Relaxed crystal structures

VBe2 (P63/mmc), no spin, relaxed in r2SCAN:
{"group": "P6_3/mmc", "cell": {"a": 4.357, "c": 7.025}, "sites": [["V", "4f", "1/3", "2/3", 0.0674], ["Be", "2a", 0, 0, 0], ["Be", "6h", 0.8286, 0.6572, 0.25]]}

V2FeBe3 (P63/mmc), no spin, relaxed in r2SCAN:
{"group": "P6_3/mmc", "cell": {"a": 4.352, "c": 7.314}, "sites": [["V", "4f", "1/3", "2/3", 0.053], ["Fe", "2a", 0, 0, 0], ["Be", "6h", 0.8327, 0.6654, 0.25]]}

VB2 (P63/mmc), relaxed in r2SCAN:
{"group": "P6_3/mmc", "cell": {"a": 2.932, "c": 13.344}, "sites": [["V", "4f", "1/3", "2/3", 0.1381], ["B", "4f", "1/3", "2/3", 0.9783], ["B", "2b", 0, 0, 0.25], ["B", "2d", "1/3", "2/3", 0.75]]}

V2BeB3 (P63/mmc), relaxed in r2SCAN:
{"group": "P6_3/mmc", "cell": {"a": 3.065, "c": 11.894}, "sites": [["V", "4e", 0, 0, 0.1232], ["B", "4f", "1/3", "2/3", -0.0002], ["B", "2c", "1/3", "2/3", 0.25], ["Be", "2d", "1/3", "2/3", 0.75]]}

V2Be3Ge (P63/mmc), no spin, relaxed in r2SCAN:
{"group": "P6_3/mmc", "cell": {"a": 4.432, "c": 7.397}, "sites": [["V", "4f", "1/3", "2/3", 0.0649], ["Ge", "2a", 0, 0, 0], ["Be", "6h", 0.8227, 0.6454, 0.25]]}

V2Be3Ge (P63/mmc), relaxed in r2SCAN:
{"group": "P6_3/mmc", "cell": {"a": 4.432, "c": 7.397}, "sites": [["V", "4f", "1/3", "2/3", 0.065], ["Ge", "2a", 0, 0, 0], ["Be", "6h", 0.8227, 0.6454, 0.25]]}

V2Be3As (P63/mmc), relaxed in r2SCAN:
{"group": "P6_3/mmc", "cell": {"a": 4.389, "c": 7.51}, "sites": [["V", "4f", "1/3", "2/3", 0.0662], ["As", "2a", 0, 0, 0], ["Be", "6h", 0.8234, 0.6468, 0.25]]}

VBeGe (P63/mmc), relaxed in r2SCAN:
{"group": "P6_3/mmc", "cell": {"a": 4.037, "c": 5.242}, "sites": [["V", "2a", 0, 0, 0], ["Be", "2c", "1/3", "2/3", 0.25], ["Ge", "2d", "1/3", "2/3", 0.75]]}
